Relaxed crystal structures

Ag2ZrCl6 (R-3), relaxed in r2SCAN+rVV10:
{"group": "R-3", "cell": {"a": 6.615, "c": 17.118}, "sites": [["Ag", "6c", 0, 0, 0.2893], ["Zr", "3a", 0, 0, 0], ["Cl", "18f", -0.0409, 0.2834, 0.9162]]}

Ag2ZrCl6 (P-31m), relaxed in r2SCAN+rVV10:
{"group": "P-31m", "cell": {"a": 6.652, "c": 5.894}, "sites": [["Zr", "1a", 0, 0, 0], ["Ag", "2c", "1/3", "2/3", 0], ["Cl", "6k", 0.303, 0, 0.2475]]}

Li2ZrI6 (R-3), relaxed in r2SCAN+rVV10:
{"group": "R-3", "cell": {"a": 7.208, "c": 20.379}, "sites": [["Li", "6c", 0, 0, 0.3328], ["Zr", "3a", 0, 0, 0], ["I", "18f", -0.0015, 0.3229, 0.9178]]}

Au2ZrCl6 (I4/m), relaxed in r2SCAN+rVV10:
{"group": "I4/m", "cell": {"a": 7.902, "c": 7.995}, "sites": [["Zr", "2a", 0, 0, 0], ["Au", "4c", 0, 0.5, 0], ["Cl", "8h", 0.2709, 0.177, 0], ["Cl", "4e", 0, 0, 0.2962]]}

Au2ZrCl6 (C2/m), relaxed in r2SCAN+rVV10:
{"group": "C2/m", "cell": {"a": 6.174, "b": 13.002, "c": 6.073, "beta": 75.87}, "sites": [["Zr", "2a", 0, 0, 0], ["Au", "4e", 0.25, 0.25, 0], ["Cl", "8j", 0.2354, 0.1302, -0.2762], ["Cl", "4i", 0.2623, 0, 0.23]]}

Au2ZrBr6 (C2/m), relaxed in r2SCAN+rVV10:
{"group": "C2/m", "cell": {"a": 6.508, "b": 13.197, "c": 6.451, "beta": 76.61}, "sites": [["Zr", "2a", 0, 0, 0], ["Au", "4e", 0.25, 0.25, 0], ["Br", "8j", 0.2248, 0.1353, -0.2866], ["Br", "4i", 0.2752, 0, 0.2216]]}

Ag2ZrI6 (R-3), relaxed in r2SCAN+rVV10:
{"group": "R-3", "cell": {"a": 7.32, "c": 20.355}, "sites": [["Ag", "6c", 0, 0, 0.3296], ["Zr", "3a", 0, 0, 0], ["I", "18f", -0.0051, 0.3146, 0.9162]]}
